Relaxed structures: Pm-3m CoGa(111) on P2/c GdTaO4(010)

4 cells of CoGa(111) on 2 of GdTaO4(010), with [1-21] along [101]; the film is strained by +1.0% and −3.4% in the plane and +1.1% along its normal. The learned potential PET-MAD placed the film on the substrate, for up to three pairs of terminations. DFT then relaxed up to 6 Å on each side of the interface, with the rest of the substrate held and the rest of the film rigid, and the same atoms of each slab alone.

The interface (32 Co, 32 Ga, 16 Gd, 64 O and 16 Ta atoms), relaxed in r2SCAN+rVV10:
160
Lattice="-4.522 5.2896 0 -5.7599 -5.2896 0 0 0 48" pbc="T T F"
O -6.884 -2.409 6.633
O -8.848 -0.227 6.631
O -3.707 -0.227 6.631
O -6.265 2.881 6.633
Gd -5.607 -3.965 7.588
Gd -4.988 1.325 7.588
Ta -7.869 -1.321 7.737
Ta -2.728 -1.321 7.737
O -4.099 -2.564 8.475
O -6.494 -0.079 8.478
O -1.353 -0.079 8.478
O -3.481 2.725 8.475
O -6.846 -2.709 9.284
O -8.889 0.063 9.283
O -3.748 0.063 9.283
O -6.227 2.581 9.284
Ta -7.557 1.322 9.971
Ta -2.416 1.322 9.971
Gd -5.296 -1.321 10.322
Gd -4.677 3.968 10.322
O -4.219 -3.153 11.153
O -6.375 0.508 11.155
O -1.234 0.508 11.155
O -3.6 2.136 11.153
O -6.685 -2.105 12.046
O -9.048 -0.54 12.046
O -3.907 -0.54 12.046
O -6.066 3.185 12.046
Gd -5.605 -3.967 12.873
Gd -4.986 1.322 12.873
Ta -7.866 -1.322 13.266
Ta -2.725 -1.322 13.266
O -4.059 -2.6 13.983
O -6.532 -0.045 13.983
O -1.391 -0.045 13.983
O -3.44 2.689 13.983
O -6.842 -2.689 14.657
O -8.891 0.045 14.657
O -3.75 0.045 14.657
O -6.223 2.6 14.657
Ta -7.557 1.322 15.375
Ta -2.416 1.322 15.375
Gd -5.296 -1.322 15.768
Gd -4.677 3.967 15.768
O -4.216 -3.185 16.595
O -6.375 0.54 16.595
O -1.234 0.54 16.595
O -3.597 2.105 16.595
O -6.685 -2.105 17.508
O -9.048 -0.54 17.508
O -3.907 -0.54 17.508
O -6.066 3.185 17.508
Gd -5.605 -3.967 18.334
Gd -4.986 1.322 18.334
Ta -7.866 -1.322 18.727
Ta -2.725 -1.322 18.727
O -4.059 -2.6 19.445
O -6.532 -0.045 19.445
O -1.391 -0.045 19.445
O -3.44 2.689 19.445
O -6.842 -2.689 20.119
O -8.891 0.045 20.119
O -3.75 0.045 20.119
O -6.223 2.6 20.119
Ta -7.557 1.322 20.837
Ta -2.416 1.322 20.837
Gd -5.296 -1.322 21.23
Gd -4.677 3.967 21.23
O -4.216 -3.185 22.056
O -6.375 0.54 22.056
O -1.234 0.54 22.056
O -3.597 2.105 22.056
O -6.692 -2.112 22.977
O -9.036 -0.532 22.975
O -3.895 -0.529 22.982
O -6.074 3.177 22.978
Gd -5.598 -3.956 23.806
Gd -4.989 1.315 23.808
Ta -7.878 -1.333 24.188
Ta -2.706 -1.305 24.191
O -4.025 -2.595 24.89
O -6.558 -0.043 24.89
O -1.401 -0.013 24.877
O -3.424 2.663 24.873
O -6.76 -2.722 25.621
O -8.93 0.02 25.621
O -3.826 0.078 25.634
O -6.17 2.639 25.633
Ta -7.553 1.331 26.26
Ta -2.414 1.327 26.285
Gd -5.298 -1.322 26.727
Gd -4.662 3.974 26.732
O -4.169 -3.161 27.498
O -1.675 0.142 27.532
O -6.423 0.509 27.496
O -3.107 2.525 27.526
Co -4.894 -3.262 29.237
Co -1.966 -0.673 29.221
Co -5.679 0.633 29.229
Co -2.825 3.306 29.232
Ga -4.22 -1.077 29.831
Ga -7.947 0.232 29.832
Ga -5.061 2.862 29.824
Ga -1.362 1.561 29.881
Co -6.452 -1.534 30.779
Co -3.59 1.11 30.799
Co -7.25 2.474 30.779
Co -4.368 5.096 30.773
Ga -4.945 -3.282 31.596
Ga -2.072 -0.631 31.587
Ga -5.79 0.68 31.586
Ga -2.903 3.318 31.591
Co -4.278 -1.082 32.437
Co -7.975 0.242 32.438
Co -1.396 1.559 32.447
Co -5.099 2.89 32.436
Ga -6.483 -1.524 33.219
Ga -3.606 1.121 33.225
Ga -7.303 2.446 33.221
Ga -4.422 5.088 33.218
Co -4.984 -3.287 34.071
Co -2.104 -0.642 34.069
Co -5.807 0.679 34.069
Co -2.926 3.325 34.071
Ga -4.311 -1.084 34.89
Ga -8.012 0.238 34.89
Ga -1.431 1.56 34.89
Ga -5.133 2.883 34.89
Co -6.505 -1.525 35.718
Co -3.625 1.12 35.718
Co -7.326 2.442 35.718
Co -4.446 5.087 35.718
Ga -5.011 -3.288 36.527
Ga -2.131 -0.643 36.527
Ga -5.832 0.679 36.527
Ga -2.952 3.324 36.527
Co -4.337 -1.085 37.343
Co -8.038 0.238 37.343
Co -1.457 1.56 37.343
Co -5.158 2.882 37.343
Ga -6.537 -1.525 38.187
Ga -3.657 1.12 38.187
Ga -7.358 2.442 38.187
Ga -4.479 5.087 38.187
Co -5.048 -3.289 38.953
Co -2.168 -0.644 38.953
Co -5.869 0.678 38.953
Co -2.989 3.323 38.953
Ga -4.365 -1.085 39.91
Ga -8.066 0.237 39.91
Ga -1.485 1.56 39.91
Ga -5.186 2.882 39.91
Co -6.573 -1.527 40.59
Co -3.693 1.118 40.59
Co -7.394 2.44 40.59
Co -4.514 5.085 40.59
Ga -5.083 -3.291 41.47
Ga -2.203 -0.646 41.47
Ga -5.904 0.676 41.47
Ga -3.024 3.321 41.47

The strained slab of Pm-3m CoGa(111) alone (32 Co and 32 Ga atoms), relaxed in r2SCAN+rVV10:
64
Lattice="-4.522 5.2896 0 -5.7599 -5.2896 0 0 0 25.6" pbc="T T F"
Co -4.863 -3.254 6.707
Co -8.564 -1.932 6.707
Co -1.983 -0.609 6.707
Co -5.684 0.713 6.707
Ga -7.098 -3.698 7.197
Ga -4.218 -1.053 7.197
Ga -7.919 0.269 7.197
Ga -5.039 2.914 7.197
Co -6.415 -1.495 8.158
Co -10.116 -0.172 8.158
Co -3.535 1.15 8.158
Co -7.236 2.473 8.158
Ga -4.928 -3.261 9.001
Ga -2.048 -0.616 9.001
Ga -5.749 0.706 9.001
Ga -2.869 3.351 9.001
Co -4.247 -1.058 9.833
Co -7.948 0.265 9.833
Co -1.367 1.587 9.833
Co -5.068 2.909 9.833
Ga -6.453 -1.5 10.61
Ga -3.574 1.145 10.61
Ga -7.275 2.467 10.61
Ga -4.394 5.112 10.61
Co -4.954 -3.265 11.475
Co -2.074 -0.621 11.475
Co -5.774 0.702 11.475
Co -2.895 3.347 11.475
Ga -4.281 -1.061 12.284
Ga -7.982 0.261 12.284
Ga -1.401 1.583 12.284
Ga -5.102 2.906 12.284
Co -6.474 -1.502 13.112
Co -3.594 1.143 13.112
Co -7.295 2.465 13.112
Co -4.415 5.11 13.112
Ga -4.981 -3.265 13.921
Ga -2.1 -0.62 13.921
Ga -5.801 0.702 13.921
Ga -2.922 3.347 13.921
Co -4.306 -1.062 14.737
Co -8.007 0.261 14.737
Co -1.426 1.583 14.737
Co -5.127 2.905 14.737
Ga -6.507 -1.502 15.58
Ga -3.627 1.143 15.58
Ga -7.328 2.465 15.58
Ga -4.448 5.11 15.58
Co -5.017 -3.266 16.347
Co -2.137 -0.621 16.347
Co -5.838 0.701 16.347
Co -2.958 3.346 16.347
Ga -4.334 -1.062 17.304
Ga -8.035 0.26 17.304
Ga -1.454 1.583 17.304
Ga -5.155 2.905 17.304
Co -6.542 -1.504 17.984
Co -3.663 1.141 17.984
Co -7.363 2.463 17.984
Co -4.484 5.108 17.984
Ga -5.052 -3.268 18.864
Ga -2.172 -0.623 18.864
Ga -5.873 0.699 18.864
Ga -2.993 3.344 18.864

The interface (32 Co, 32 Ga, 16 Gd, 64 O and 16 Ta atoms), relaxed in r2SCAN+rVV10:
160
Lattice="-4.522 5.2896 0 -5.7599 -5.2896 0 0 0 48" pbc="T T F"
O -6.884 -2.409 6.584
O -8.848 -0.227 6.582
O -3.707 -0.227 6.582
O -6.265 2.881 6.584
Gd -5.607 -3.965 7.539
Gd -4.988 1.325 7.539
Ta -7.869 -1.321 7.688
Ta -2.728 -1.321 7.688
O -4.099 -2.564 8.426
O -6.494 -0.079 8.429
O -1.353 -0.079 8.429
O -3.481 2.725 8.426
O -6.846 -2.709 9.235
O -8.889 0.063 9.234
O -3.748 0.063 9.234
O -6.227 2.581 9.235
Ta -7.557 1.322 9.922
Ta -2.416 1.322 9.922
Gd -5.296 -1.321 10.273
Gd -4.677 3.968 10.273
O -4.219 -3.153 11.104
O -6.375 0.508 11.106
O -1.234 0.508 11.106
O -3.6 2.136 11.104
O -6.685 -2.105 11.997
O -9.048 -0.54 11.997
O -3.907 -0.54 11.997
O -6.066 3.185 11.997
Gd -5.605 -3.967 12.823
Gd -4.986 1.322 12.823
Ta -7.866 -1.322 13.217
Ta -2.725 -1.322 13.217
O -4.059 -2.6 13.934
O -6.532 -0.045 13.934
O -1.391 -0.045 13.934
O -3.44 2.689 13.934
O -6.842 -2.689 14.608
O -8.891 0.045 14.608
O -3.75 0.045 14.608
O -6.223 2.6 14.608
Ta -7.557 1.322 15.326
Ta -2.416 1.322 15.326
Gd -5.296 -1.322 15.719
Gd -4.677 3.967 15.719
O -4.216 -3.185 16.546
O -6.375 0.54 16.546
O -1.234 0.54 16.546
O -3.597 2.105 16.546
O -6.685 -2.105 17.459
O -9.048 -0.54 17.459
O -3.907 -0.54 17.459
O -6.066 3.185 17.459
Gd -5.605 -3.967 18.285
Gd -4.986 1.322 18.285
Ta -7.866 -1.322 18.678
Ta -2.725 -1.322 18.678
O -4.059 -2.6 19.396
O -6.532 -0.045 19.396
O -1.391 -0.045 19.396
O -3.44 2.689 19.396
O -6.842 -2.689 20.07
O -8.891 0.045 20.07
O -3.75 0.045 20.07
O -6.223 2.6 20.07
Ta -7.557 1.322 20.788
Ta -2.416 1.322 20.788
Gd -5.296 -1.322 21.181
Gd -4.677 3.967 21.181
O -4.216 -3.185 22.007
O -6.375 0.54 22.007
O -1.234 0.54 22.007
O -3.597 2.105 22.007
O -6.69 -2.12 22.943
O -3.895 -0.532 22.922
O -6.07 3.176 22.922
O -9.036 -0.526 22.953
Gd -5.604 -3.975 23.767
Gd -4.98 1.331 23.751
Ta -2.734 -1.334 24.135
Ta -7.844 -1.31 24.151
O -4.031 -2.638 24.812
O -6.541 -0.018 24.823
O -1.424 -0.028 24.826
O -3.404 2.685 24.837
O -6.814 -2.666 25.623
O -3.798 -0.006 25.571
O -8.93 0.075 25.643
O -6.126 2.59 25.569
Ta -2.449 1.301 26.219
Ta -7.508 1.347 26.255
Gd -5.31 -1.355 26.71
Gd -4.63 3.981 26.709
O -1.36 0.418 27.44
O -3.624 2.08 27.419
O -3.72 -2.741 27.456
O -6.617 0.289 27.49
Ga -7.338 -0.613 29.304
Ga -0.74 0.827 29.343
Ga -3.587 -1.893 29.408
Ga -4.366 2.087 29.392
Co -5.837 -2.294 30.206
Co -3.751 4.342 30.18
Co -2.943 0.319 30.368
Co -6.586 1.68 30.383
Ga -8.823 1.236 30.843
Ga -5.149 -0.115 30.874
Ga -2.267 2.541 30.902
Ga -5.94 3.878 30.856
Co -7.332 -0.521 31.848
Co -3.638 -1.857 31.894
Co -0.745 0.791 31.861
Co -4.444 2.128 31.895
Ga -5.841 -2.298 32.627
Ga -3.773 4.322 32.619
Ga -2.958 0.346 32.692
Ga -6.658 1.675 32.699
Co -5.162 -0.092 33.49
Co -8.863 1.227 33.486
Co -2.271 2.556 33.493
Co -5.974 3.882 33.49
Ga -3.663 -1.859 34.304
Ga -7.365 -0.537 34.289
Ga -0.775 0.791 34.295
Ga -4.476 2.116 34.306
Co -5.864 -2.298 35.137
Co -2.984 0.347 35.137
Co -6.685 1.669 35.137
Co -3.805 4.314 35.137
Ga -5.178 -0.094 35.965
Ga -8.879 1.228 35.965
Ga -2.298 2.551 35.965
Ga -5.999 3.873 35.965
Co -3.685 -1.858 36.762
Co -7.386 -0.536 36.762
Co -0.805 0.787 36.762
Co -4.506 2.109 36.762
Ga -5.886 -2.298 37.617
Ga -3.006 0.347 37.617
Ga -6.707 1.669 37.617
Ga -3.827 4.314 37.617
Co -5.212 -0.095 38.398
Co -8.913 1.228 38.398
Co -2.332 2.55 38.398
Co -6.033 3.872 38.398
Ga -3.711 -1.858 39.223
Ga -7.412 -0.535 39.223
Ga -0.831 0.787 39.223
Ga -4.532 2.11 39.223
Co -5.924 -2.299 40.053
Co -3.044 0.346 40.053
Co -6.745 1.668 40.053
Co -3.865 4.313 40.053
Ga -5.242 -0.094 41.025
Ga -8.943 1.228 41.025
Ga -2.362 2.55 41.025
Ga -6.063 3.873 41.025
Co -3.777 -1.861 41.51
Co -7.478 -0.538 41.51
Co -0.897 0.784 41.51
Co -4.598 2.107 41.51

The strained slab of Pm-3m CoGa(111) alone (32 Co and 32 Ga atoms), relaxed in r2SCAN+rVV10:
64
Lattice="-4.522 5.2896 0 -5.7599 -5.2896 0 0 0 25.6" pbc="T T F"
Ga -6.422 -4.5 6.675
Ga -3.542 -1.855 6.675
Ga -7.243 -0.533 6.675
Ga -4.363 2.112 6.675
Co -5.739 -2.295 7.622
Co -9.44 -0.973 7.622
Co -2.859 0.35 7.622
Co -6.56 1.672 7.622
Ga -5.072 -0.095 8.214
Ga -8.773 1.228 8.214
Ga -2.192 2.55 8.214
Ga -5.893 3.873 8.214
Co -3.565 -1.849 9.235
Co -7.266 -0.526 9.235
Co -0.685 0.796 9.235
Co -4.386 2.119 9.235
Ga -5.776 -2.295 10.002
Ga -2.896 0.35 10.002
Ga -6.597 1.672 10.002
Ga -3.717 4.317 10.002
Co -5.097 -0.09 10.853
Co -8.798 1.233 10.853
Co -2.217 2.555 10.853
Co -5.918 3.877 10.853
Ga -3.601 -1.856 11.653
Ga -7.301 -0.534 11.653
Ga -0.721 0.788 11.653
Ga -4.422 2.111 11.653
Co -5.805 -2.298 12.492
Co -2.925 0.346 12.492
Co -6.626 1.669 12.492
Co -3.746 4.314 12.492
Ga -5.119 -0.094 13.32
Ga -8.82 1.228 13.32
Ga -2.239 2.55 13.32
Ga -5.94 3.873 13.32
Co -3.626 -1.858 14.117
Co -7.327 -0.536 14.117
Co -0.746 0.786 14.117
Co -4.447 2.109 14.117
Ga -5.827 -2.298 14.972
Ga -2.947 0.347 14.972
Ga -6.648 1.669 14.972
Ga -3.768 4.314 14.972
Co -5.153 -0.095 15.753
Co -8.854 1.227 15.753
Co -2.273 2.55 15.753
Co -5.974 3.872 15.753
Ga -3.652 -1.858 16.578
Ga -7.353 -0.536 16.578
Ga -0.772 0.787 16.578
Ga -4.473 2.109 16.578
Co -5.865 -2.3 17.408
Co -2.985 0.345 17.408
Co -6.686 1.668 17.408
Co -3.806 4.312 17.408
Ga -5.183 -0.095 18.38
Ga -8.884 1.228 18.38
Ga -2.303 2.55 18.38
Ga -6.004 3.873 18.38
Co -3.718 -1.861 18.865
Co -7.419 -0.539 18.865
Co -0.838 0.784 18.865
Co -4.539 2.106 18.865
